Relaxed structures from a DFT study of an O vacancy near the interface of orthorhombic Hf0.5Zr0.5O2(100) on amorphous SiO2

They can include metastable forms and reference structures, such as a clean host or a free molecule. Learned potentials proposed many of the starting structures, and made any amorphous part.

A periodic cell (Hf25O173Si37Zr25), relaxed in r2SCAN:
260
Lattice="11.3069 0 0 0.0483 11.343 0 0 0 25.8547" pbc="T T T"
O 9.688 7.994 0.001
O 11.189 10.276 0.041
O 6.732 1.069 0.159
O 2.875 6.008 0.17
O 4.945 7.652 0.228
O 7.264 8.843 0.247
O 9.307 1.885 0.285
O 0.344 6.783 0.317
O 4.875 4.117 0.406
O 2.45 10.921 0.382
Hf 1.092 4.976 0.948
Zr 2.424 1.852 0.958
Zr 9.112 4.127 0.951
Hf 3.557 9.292 1.05
Zr 11.294 8.61 1.194
Zr 4.646 5.84 1.303
Zr 6.834 10.696 1.277
Hf 10.466 0.619 1.446
Hf 5.915 2.782 1.364
Hf 8.231 7.406 1.399
O 8.801 10.746 1.741
O 4.253 1.602 1.781
O 10.916 3.692 1.833
O 6.599 6.201 1.855
O 1.863 8.451 1.879
O 7.692 3.329 2.435
O 2.029 3.425 2.442
O 5.315 10.099 2.407
O 0.939 1.102 2.476
O 8.899 5.619 2.586
O 9.909 7.937 2.561
O 6.488 1.034 2.745
O 3.212 5.599 2.677
O 4.162 7.93 2.659
O 11.041 10.245 2.695
O 0.702 6.137 2.938
O 5.29 4.039 3.007
O 7.481 8.691 2.96
O 9.789 1.626 3.119
O 3.009 10.739 3.052
Zr 4.598 0.524 3.628
Zr 0.265 2.866 3.628
Zr 2.424 7.346 3.627
Zr 7.063 5.13 3.657
Zr 9.271 9.71 3.729
Hf 7.95 1.827 4.028
Hf 3.43 4.095 4.032
Hf 10.308 6.314 4.02
Hf 5.649 8.61 3.966
Hf 1.256 10.9 4
O 3.49 2.002 4.467
O 10.332 4.251 4.521
O 5.822 6.547 4.466
O 1.24 8.808 4.503
O 8.087 11.113 4.523
O 5.064 10.356 5.043
O 0.507 1.304 5.065
O 7.299 3.572 5.069
O 2.753 5.834 5.138
O 9.573 8.108 5.059
O 1.679 3.576 5.24
O 8.472 5.846 5.225
O 6.179 1.314 5.333
O 3.944 8.103 5.267
O 10.716 10.402 5.288
O 4.687 4.271 5.721
O 0.182 6.535 5.726
O 6.963 8.828 5.675
O 2.464 11.099 5.742
O 9.165 2.025 5.775
Zr 2.308 1.824 6.306
Zr 9.111 4.101 6.311
Zr 4.58 6.369 6.291
Zr 0.076 8.65 6.288
Zr 6.859 10.909 6.295
Hf 10.372 0.651 6.638
Hf 8.126 7.446 6.599
Hf 3.649 9.698 6.628
Hf 5.866 2.899 6.67
Hf 1.368 5.159 6.671
O 6.435 6.247 7.11
O 1.933 8.565 7.13
O 4.14 1.753 7.195
O 10.956 3.988 7.18
O 8.689 10.844 7.165
O 9.893 7.976 7.648
O 0.837 1.155 7.666
O 7.632 3.454 7.732
O 3.156 5.678 7.713
O 5.406 10.258 7.678
O 2.003 3.416 7.943
O 8.787 5.712 7.855
O 4.285 8.005 7.875
O 11.039 10.244 7.859
O 6.533 1.185 7.968
O 7.51 8.575 8.334
O 9.777 1.768 8.447
O 5.246 3.975 8.426
O 0.758 6.291 8.354
O 3.056 10.83 8.402
Zr 6.944 5.254 8.932
Zr 2.513 7.467 8.901
Zr 9.204 9.767 8.914
Zr 4.765 0.652 8.966
Zr 0.187 2.918 8.976
Hf 10.213 6.459 9.192
Hf 1.208 10.87 9.186
Hf 3.429 4.1 9.348
Hf 5.701 8.73 9.315
Hf 7.934 1.954 9.354
O 1.203 8.806 9.65
O 5.684 6.636 9.693
O 10.325 4.396 9.834
O 8.21 11.287 9.912
O 3.541 1.99 10
O 0.584 1.252 10.245
O 9.623 8.185 10.242
O 2.724 5.862 10.271
O 5.153 10.495 10.289
O 7.306 3.737 10.421
O 8.42 6.018 10.42
O 10.697 10.423 10.415
O 6.182 1.5 10.627
O 1.624 3.567 10.604
O 3.897 8.25 10.568
O 11.332 6.594 11.04
O 7.04 8.977 10.95
O 9.155 2.231 11.15
O 4.665 4.337 11.053
O 2.225 10.867 11.138
Zr 2.252 1.59 11.512
Zr 9.044 4.315 11.515
Zr 4.438 6.449 11.481
Zr 0.178 8.705 11.464
Hf 10.093 0.503 11.727
Zr 6.785 10.999 11.677
Hf 1.191 5.246 11.87
Hf 8.263 7.612 11.862
Hf 5.907 3.078 12.103
O 6.391 6.434 12.161
O 1.865 8.313 12.318
Hf 3.39 9.603 12.37
O 10.867 3.947 12.49
O 8.526 11.156 12.555
O 2.976 5.802 12.843
O 9.906 8.361 12.877
O 3.492 0.819 12.96
O 8.805 5.864 13.019
O 6.108 1.293 13.13
O 5.275 10.368 13.14
O 11.058 10.527 13.057
Si 0.185 2.606 13.216
O 1.855 3.132 13.207
O 7.442 3.866 13.229
O 4.614 7.771 13.216
O 4.456 3.341 13.527
Si 6.117 7.286 13.583
O 7.315 8.324 13.557
Si 4.858 0.486 13.804
O 0.754 5.864 13.765
Si 10.38 9.412 14.052
Si 7.82 5.2 14.157
Si 3.083 3.423 14.348
Si 2.232 6.085 14.332
O 2.767 9.84 14.254
O 6.492 6.063 14.626
O 11.061 2.525 14.751
O 0.329 8.753 14.814
O 2.8 4.798 15.144
O 2.51 7.389 15.222
Si 1.897 8.897 15.219
O 9.238 9.68 15.166
O 4.819 0.677 15.424
O 2.85 2.271 15.464
O 8.69 4.99 15.496
O 0.374 0.234 16.002
Si 11.068 1.718 16.142
Si 4.111 1.821 16.368
O 9.51 7.37 16.42
O 5.035 3.165 16.532
O 9.512 1.55 16.56
Si 9.225 8.96 16.637
Si 9.418 5.785 16.719
O 1.798 9.491 16.745
O 10.819 5.029 17.026
O 0.54 2.632 17.232
Si 0.572 10.456 17.183
O 7.493 3.059 17.283
O 7.796 9.155 17.43
O 10.47 9.653 17.436
Si 6.041 3.58 17.733
Si 8.701 2.154 17.817
O 3.69 1.383 17.877
Si 11.094 3.802 18.067
O 6.113 5.155 18.133
O 8.654 5.586 18.116
O 0.895 11.304 18.527
O 8.08 0.934 18.663
O 9.742 3.087 18.65
Si 7.08 8.917 18.897
O 5.574 2.747 19.038
Si 7.346 5.809 19.001
O 5.465 9.06 19.181
Si 4.271 1.841 19.341
O 0.669 4.31 19.3
O 7.312 7.381 19.3
O 1.261 6.888 19.678
O 7.791 9.961 19.909
Si 8.447 0.067 19.972
Si 0.316 10.937 19.993
O 4.736 0.532 20.141
O 0.536 9.358 20.111
O 10.07 11.254 20.083
Si 1.153 5.414 20.348
O 3.304 2.649 20.382
O 7.474 5.053 20.418
O 3.079 8.716 20.391
Si 1.547 8.215 20.571
Si 4.684 8.786 20.601
O 2.623 5.082 20.902
O 0.982 0.433 21.155
O 5.076 4.37 21.193
O 7.981 0.893 21.256
O 5.187 7.435 21.346
Si 3.568 3.901 21.417
Si 4.693 0.156 21.721
Si 6.58 4.614 21.688
O 0.183 5.496 21.652
O 5.051 9.925 21.7
O 1.102 7.903 22.102
O 7.206 3.252 22.266
O 3.265 0.428 22.366
Si 7.239 1.656 22.433
Si 1.694 0.653 22.57
O 5.754 1.036 22.565
O 6.502 5.766 22.829
Si 0.464 6.588 22.827
Si 5.463 7.013 22.89
O 3.377 3.666 23.017
O 1.394 2.134 23.157
O 4.09 6.663 23.654
O 10.411 6.76 23.679
O 6.169 8.213 23.745
O 1.239 10.922 23.686
O 8.098 1.401 23.786
O 1.618 6.173 23.866
Si 2.511 2.854 24.13
Si 2.825 6.93 24.664
O 3.311 1.737 24.966
O 2.659 8.464 25.154
Si 5.881 8.677 25.249
Si 7.93 1.906 25.287
Si 10.195 6.447 25.271
Si 1.143 11.105 25.272
O 1.874 3.591 25.485
O 10.687 4.798 25.526
O 7.437 3.409 25.645
O 5.207 10.103 25.629
O 0.596 1.231 25.796
O 8.643 5.905 25.817

A periodic cell (Hf25O173Si37Zr25, charge +1, net moment 1 μB), relaxed in r2SCAN:
260
Lattice="11.3069 0 0 0.0483 11.343 0 0 0 25.8547" pbc="T T T"
O 11.183 10.274 0.035
O 6.735 1.064 0.146
O 2.872 6.003 0.132
O 4.95 7.653 0.209
O 7.27 8.841 0.24
O 9.309 1.873 0.269
O 0.348 6.774 0.293
O 4.878 4.109 0.393
O 2.447 10.914 0.368
Zr 2.429 1.843 0.943
Zr 9.116 4.114 0.934
Hf 1.097 4.971 0.927
Hf 3.557 9.281 1.013
Zr 11.295 8.6 1.174
Hf 5.924 2.775 1.346
Zr 4.645 5.839 1.267
Zr 6.835 10.692 1.26
Hf 10.469 0.612 1.433
Hf 8.234 7.397 1.382
O 8.803 10.745 1.736
O 4.258 1.601 1.775
O 10.919 3.696 1.833
O 6.598 6.194 1.841
O 1.867 8.446 1.862
O 7.697 3.324 2.421
O 2.036 3.419 2.437
O 5.315 10.102 2.393
O 0.938 1.103 2.479
O 9.911 7.933 2.546
O 3.213 5.597 2.647
O 8.9 5.614 2.587
O 4.168 7.927 2.639
O 6.497 1.031 2.734
O 11.049 10.239 2.681
O 0.705 6.142 2.934
O 7.484 8.685 2.948
O 5.296 4.031 2.999
O 9.798 1.624 3.116
O 3.009 10.748 3.055
Zr 4.602 0.523 3.609
Zr 0.273 2.865 3.614
Zr 7.063 5.125 3.636
Zr 2.428 7.344 3.601
Zr 9.274 9.708 3.704
Hf 5.649 8.609 3.939
Hf 7.961 1.821 4.009
Hf 3.435 4.095 4.008
Hf 10.312 6.315 4.011
Hf 1.256 10.905 3.987
O 3.495 2.002 4.475
O 10.345 4.249 4.531
O 5.833 6.547 4.458
O 1.248 8.812 4.491
O 8.092 11.11 4.515
O 9.585 8.108 5.049
O 5.069 10.353 5.026
O 0.514 1.311 5.088
O 7.314 3.567 5.056
O 2.763 5.83 5.116
O 1.679 3.581 5.229
O 8.476 5.842 5.231
O 6.184 1.309 5.321
O 3.954 8.1 5.251
O 10.71 10.413 5.264
O 4.704 4.271 5.707
O 0.181 6.53 5.732
O 6.976 8.827 5.659
O 2.456 11.101 5.748
O 9.174 2.022 5.778
Zr 2.322 1.831 6.289
Zr 9.134 4.096 6.296
Zr 4.583 6.369 6.263
Zr 0.093 8.663 6.259
Zr 6.862 10.899 6.269
Hf 10.388 0.643 6.628
Hf 5.894 2.899 6.628
Hf 8.125 7.449 6.575
Hf 3.651 9.696 6.607
Hf 1.379 5.158 6.662
O 6.44 6.264 7.112
O 1.949 8.521 7.097
O 4.156 1.771 7.193
O 10.96 3.992 7.231
O 8.692 10.862 7.17
O 9.9 7.988 7.635
O 5.414 10.248 7.646
O 0.835 1.173 7.73
O 7.653 3.456 7.715
O 3.17 5.675 7.684
O 11.082 10.251 7.815
O 2.043 3.404 7.896
O 8.804 5.711 7.873
O 4.29 8.006 7.878
O 6.551 1.169 7.961
O 7.506 8.577 8.333
O 5.309 3.989 8.396
O 0.769 6.288 8.38
O 3.058 10.8 8.382
O 9.778 1.78 8.474
Zr 9.256 9.749 8.85
Zr 4.757 0.628 8.923
Zr 6.951 5.285 8.914
Zr 2.508 7.5 8.869
Zr 0.222 2.86 8.958
Hf 10.202 6.506 9.182
Hf 7.911 1.977 9.318
Hf 3.516 4.066 9.271
Hf 5.696 8.711 9.312
Hf 1.229 10.94 9.254
O 1.226 8.823 9.64
O 5.665 6.629 9.728
O 3.75 2.043 10.048
O 10.551 4.466 9.989
O 8.348 11.313 10.004
O 2.743 5.828 10.205
O 9.566 8.199 10.225
O 10.701 10.399 10.321
O 5.135 10.482 10.259
O 7.314 3.76 10.381
O 8.45 5.997 10.43
O 1.722 3.475 10.46
O 0.325 1.347 10.591
O 6.263 1.462 10.608
O 3.878 8.224 10.634
O 11.327 6.706 11.031
O 6.985 8.943 10.973
O 4.664 4.366 11.06
O 9.088 2.285 11.201
O 2.14 10.797 11.162
Zr 2.276 1.529 11.383
Hf 1.136 5.165 11.396
Zr 0.165 8.774 11.444
Hf 9.818 0.433 11.536
Zr 9.051 4.324 11.531
Zr 4.392 6.423 11.511
Zr 6.695 10.947 11.705
Hf 8.216 7.608 11.88
Hf 5.958 3.03 12.017
O 6.363 6.364 12.17
O 1.778 8.394 12.398
Hf 3.308 9.633 12.435
O 10.964 4.11 12.531
O 8.391 11.071 12.621
O 2.405 5.899 12.799
O 9.84 8.462 12.828
O 3.426 0.67 12.954
O 8.821 5.85 13.031
O 10.928 10.694 12.986
O 6.033 1.237 13.084
O 7.505 3.812 13.197
O 5.245 10.288 13.181
O 1.903 3.248 13.305
O 4.531 7.522 13.343
O 4.533 3.253 13.422
Si 6.086 7.144 13.632
O 7.246 8.228 13.592
Si 4.806 0.432 13.807
Si 0.419 3.739 13.905
Si 10.258 9.566 13.987
Si 7.864 5.127 14.168
Si 3.254 3.452 14.319
Si 2.151 5.961 14.445
O 2.769 9.768 14.354
O 11.033 2.493 14.6
O 0.713 5.151 14.638
O 6.523 5.931 14.657
O 0.211 8.901 14.743
O 3.256 4.923 14.998
O 9.116 9.74 15.121
O 2.182 7.327 15.245
Si 1.754 8.903 15.24
O 4.772 0.66 15.421
O 2.903 2.373 15.472
O 8.796 4.941 15.474
O 0.31 0.273 15.959
Si 11.032 1.767 16.064
Si 4.12 1.819 16.386
O 9.437 7.399 16.367
O 9.481 1.659 16.479
O 5.093 3.122 16.544
Si 9.113 8.991 16.58
Si 9.399 5.821 16.728
O 1.638 9.491 16.766
O 0.529 2.741 17.082
O 10.811 5.138 17.128
Si 0.435 10.504 17.167
O 7.513 3.084 17.373
O 7.685 9.147 17.377
O 10.327 9.715 17.395
Si 8.742 2.17 17.821
Si 6.041 3.562 17.784
O 3.655 1.394 17.883
Si 11.125 3.838 18.056
O 8.572 5.598 18.073
O 6.051 5.139 18.177
O 0.653 0.061 18.493
O 8.219 0.887 18.627
O 9.808 3.08 18.648
Si 7.02 8.918 18.867
Si 7.298 5.818 19.007
O 5.565 2.701 19.064
O 5.412 9.056 19.17
O 0.754 4.27 19.278
O 7.272 7.39 19.287
Si 4.241 1.825 19.359
O 1.277 6.866 19.647
O 7.746 9.961 19.864
Si 8.448 0.037 19.978
O 0.6 9.365 19.964
Si 0.286 10.932 19.99
O 4.68 0.501 20.144
Si 1.183 5.399 20.332
O 10.042 11.145 20.26
O 3.292 2.65 20.399
O 7.475 5.063 20.42
O 3.076 8.686 20.436
Si 1.534 8.206 20.529
Si 4.679 8.774 20.611
O 2.648 5.098 20.914
O 1.018 0.408 21.123
O 7.911 0.915 21.197
O 5.09 4.354 21.2
O 5.211 7.424 21.336
Si 3.578 3.903 21.426
O 0.187 5.48 21.618
Si 4.683 0.139 21.729
Si 6.591 4.612 21.695
O 5.064 9.912 21.707
O 0.997 7.931 22.039
O 7.22 3.254 22.276
O 3.264 0.395 22.398
Si 7.222 1.657 22.417
Si 1.693 0.636 22.558
O 5.734 1.046 22.558
O 6.511 5.759 22.839
Si 0.433 6.594 22.782
Si 5.478 7.009 22.881
O 3.378 3.671 23.025
O 1.398 2.12 23.142
O 4.098 6.671 23.639
O 10.39 6.731 23.656
O 6.187 8.21 23.733
O 1.211 10.916 23.673
O 8.093 1.379 23.764
O 1.612 6.213 23.811
Si 2.509 2.844 24.118
Si 2.821 6.934 24.629
O 3.311 1.732 24.962
O 2.661 8.465 25.135
Si 5.892 8.676 25.231
Si 7.933 1.894 25.262
Si 10.194 6.433 25.251
Si 1.136 11.1 25.259
O 1.87 3.582 25.475
O 10.69 4.785 25.515
O 7.444 3.399 25.627
O 5.215 10.101 25.613
O 0.597 1.226 25.794
O 8.646 5.892 25.812
O 9.69 7.981 25.839

A periodic cell (Hf25O173Si37Zr25, charge +2), relaxed in r2SCAN:
260
Lattice="11.3069 0 0 0.0483 11.343 0 0 0 25.8547" pbc="T T T"
O 11.169 10.279 0.032
O 6.724 1.064 0.142
O 2.857 6.005 0.128
O 4.936 7.657 0.209
O 7.255 8.84 0.25
O 9.296 1.87 0.275
O 0.33 6.768 0.291
O 4.864 4.104 0.4
O 2.433 10.914 0.366
Zr 2.423 1.838 0.936
Zr 9.105 4.107 0.924
Hf 1.083 4.963 0.909
Hf 3.541 9.276 1.001
Zr 11.281 8.598 1.158
Hf 5.916 2.768 1.341
Zr 4.631 5.841 1.254
Zr 6.821 10.694 1.253
Hf 10.459 0.607 1.427
Hf 8.223 7.391 1.375
O 8.79 10.737 1.741
O 4.249 1.594 1.782
O 10.909 3.692 1.832
O 6.582 6.19 1.844
O 1.85 8.444 1.865
O 7.687 3.321 2.421
O 2.028 3.413 2.443
O 5.311 10.101 2.4
O 0.924 1.097 2.48
O 9.902 7.927 2.538
O 3.213 5.593 2.65
O 8.888 5.607 2.584
O 4.156 7.927 2.638
O 6.491 1.027 2.736
O 11.037 10.231 2.682
O 0.697 6.135 2.938
O 5.288 4.013 3.013
O 7.477 8.668 2.962
O 9.787 1.618 3.119
O 2.998 10.744 3.061
Zr 4.593 0.518 3.603
Zr 0.263 2.859 3.603
Zr 7.047 5.116 3.625
Zr 2.414 7.337 3.586
Zr 9.258 9.701 3.692
Hf 5.636 8.602 3.933
Hf 7.951 1.814 4.003
Hf 3.425 4.086 4
Hf 10.298 6.308 3.995
Hf 1.244 10.898 3.979
O 3.483 1.992 4.483
O 10.331 4.243 4.531
O 5.817 6.538 4.468
O 1.238 8.803 4.498
O 8.081 11.102 4.522
O 9.571 8.098 5.044
O 5.057 10.345 5.029
O 0.503 1.302 5.087
O 7.304 3.558 5.061
O 2.749 5.823 5.118
O 1.668 3.573 5.236
O 8.457 5.836 5.227
O 6.168 1.301 5.326
O 3.939 8.095 5.257
O 10.697 10.402 5.274
O 4.689 4.261 5.72
O 0.163 6.523 5.736
O 6.958 8.82 5.67
O 9.164 2.013 5.786
O 2.444 11.092 5.753
Zr 0.076 8.647 6.244
Zr 2.31 1.818 6.278
Zr 9.117 4.089 6.279
Zr 4.573 6.357 6.251
Zr 6.851 10.891 6.262
Hf 10.382 0.637 6.618
Hf 5.88 2.888 6.627
Hf 1.364 5.152 6.647
Hf 8.111 7.437 6.562
Hf 3.639 9.686 6.595
O 6.423 6.254 7.129
O 1.929 8.523 7.113
O 4.14 1.77 7.209
O 10.943 3.986 7.223
O 8.684 10.857 7.176
O 9.876 7.988 7.634
O 5.387 10.248 7.648
O 0.83 1.157 7.728
O 7.639 3.448 7.727
O 3.155 5.655 7.69
O 11.071 10.235 7.834
O 2.005 3.396 7.911
O 8.789 5.7 7.866
O 4.272 7.996 7.886
O 6.545 1.158 7.966
O 7.492 8.578 8.337
O 5.292 3.956 8.422
O 0.755 6.292 8.385
O 3.032 10.811 8.395
O 9.771 1.774 8.489
Zr 9.226 9.75 8.846
Zr 4.748 0.614 8.917
Zr 0.187 2.879 8.949
Zr 6.946 5.261 8.912
Zr 2.49 7.491 8.86
Hf 3.479 4.055 9.248
Hf 10.179 6.496 9.166
Hf 1.204 10.903 9.222
Hf 7.896 1.974 9.319
Hf 5.691 8.691 9.302
O 5.653 6.603 9.739
O 1.229 8.843 9.668
O 3.548 1.93 10.006
O 10.521 4.464 9.964
O 8.313 11.318 10.013
O 2.743 5.819 10.198
O 9.549 8.197 10.223
O 5.131 10.457 10.245
O 10.685 10.406 10.34
O 0.523 1.275 10.434
O 7.329 3.742 10.411
O 8.433 5.996 10.428
O 1.69 3.5 10.502
O 6.191 1.478 10.607
O 3.861 8.19 10.643
O 11.285 6.691 11.034
O 6.963 8.942 10.977
O 4.619 4.285 11.055
O 9.162 2.285 11.192
O 2.292 10.909 11.159
Hf 1.157 5.203 11.422
Zr 0.092 8.747 11.439
Zr 2.294 1.62 11.529
Zr 9.066 4.338 11.539
Zr 4.406 6.371 11.501
Hf 9.776 0.418 11.56
Zr 6.646 10.96 11.692
Hf 8.195 7.609 11.881
Hf 5.986 3.055 12.071
O 6.359 6.32 12.184
O 1.727 8.387 12.361
Hf 3.311 9.536 12.358
O 10.993 4.105 12.519
O 8.358 11.067 12.607
O 2.451 5.92 12.801
O 9.8 8.498 12.834
O 8.836 5.871 13.035
O 10.903 10.731 13.002
O 3.446 0.98 13.051
O 6.055 1.265 13.112
O 5.144 10.374 13.133
O 7.561 3.819 13.214
O 1.96 3.286 13.304
O 4.532 7.535 13.309
O 4.636 3.412 13.507
Si 6.077 7.133 13.634
O 7.211 8.24 13.573
Si 4.795 0.501 13.837
Si 0.451 3.764 13.903
Si 10.244 9.59 14.003
Si 7.893 5.143 14.187
O 2.744 9.812 14.262
Si 3.312 3.51 14.361
Si 2.166 6.007 14.448
O 11.084 2.505 14.584
O 0.724 5.196 14.602
O 6.54 5.94 14.666
O 0.209 8.918 14.722
O 3.247 4.975 15.044
O 9.105 9.752 15.135
O 2.203 7.388 15.211
Si 1.758 8.96 15.202
O 4.784 0.684 15.451
O 2.938 2.421 15.49
O 8.821 4.962 15.489
O 0.307 0.294 15.95
Si 11.049 1.794 16.059
Si 4.138 1.851 16.421
O 9.451 7.413 16.376
O 9.493 1.715 16.454
O 5.115 3.147 16.578
Si 9.123 9.002 16.599
O 1.664 9.546 16.725
Si 9.421 5.839 16.751
O 0.557 2.764 17.068
O 10.839 5.156 17.132
Si 0.449 10.531 17.163
O 7.532 3.101 17.406
O 7.701 9.157 17.398
O 10.352 9.725 17.389
Si 8.772 2.188 17.824
Si 6.063 3.578 17.825
O 3.657 1.419 17.905
Si 11.157 3.853 18.058
O 8.596 5.611 18.095
O 6.076 5.153 18.217
O 0.657 0.085 18.489
O 8.278 0.882 18.609
O 9.844 3.09 18.649
Si 7.037 8.93 18.891
Si 7.328 5.833 19.041
O 5.582 2.701 19.092
O 5.426 9.052 19.179
O 0.796 4.274 19.274
O 7.31 7.406 19.318
Si 4.249 1.834 19.385
O 1.296 6.87 19.645
O 0.627 9.373 19.938
O 7.751 9.988 19.878
Si 8.475 0.053 19.98
Si 0.305 10.939 19.987
O 4.672 0.496 20.153
Si 1.203 5.405 20.334
O 10.064 11.141 20.282
O 3.306 2.66 20.425
O 3.087 8.687 20.449
O 7.503 5.076 20.452
Si 1.544 8.211 20.525
Si 4.69 8.771 20.618
O 2.662 5.113 20.936
O 1.055 0.408 21.114
O 7.936 0.961 21.176
O 5.107 4.367 21.212
O 5.22 7.418 21.34
Si 3.595 3.919 21.443
O 0.19 5.484 21.606
Si 4.695 0.132 21.737
Si 6.606 4.621 21.718
O 5.08 9.907 21.714
O 0.984 7.941 22.03
O 7.226 3.264 22.307
O 3.283 0.386 22.426
Si 7.237 1.664 22.413
Si 1.711 0.634 22.556
O 5.755 1.041 22.552
Si 0.423 6.6 22.77
O 6.514 5.765 22.865
Si 5.478 7.011 22.886
O 3.396 3.683 23.043
O 1.417 2.119 23.14
O 4.092 6.68 23.642
O 10.379 6.727 23.647
O 6.183 8.216 23.737
O 1.206 10.919 23.668
O 8.101 1.368 23.763
O 1.598 6.22 23.806
Si 2.521 2.846 24.117
Si 2.808 6.935 24.621
O 3.319 1.736 24.972
O 2.642 8.465 25.139
Si 10.18 6.429 25.239
Si 5.882 8.679 25.231
Si 7.926 1.89 25.256
Si 1.124 11.103 25.251
O 1.866 3.578 25.474
O 10.677 4.778 25.507
O 7.434 3.393 25.626
O 5.204 10.103 25.618
O 0.588 1.228 25.794
O 8.634 5.888 25.81
O 9.675 7.978 25.83
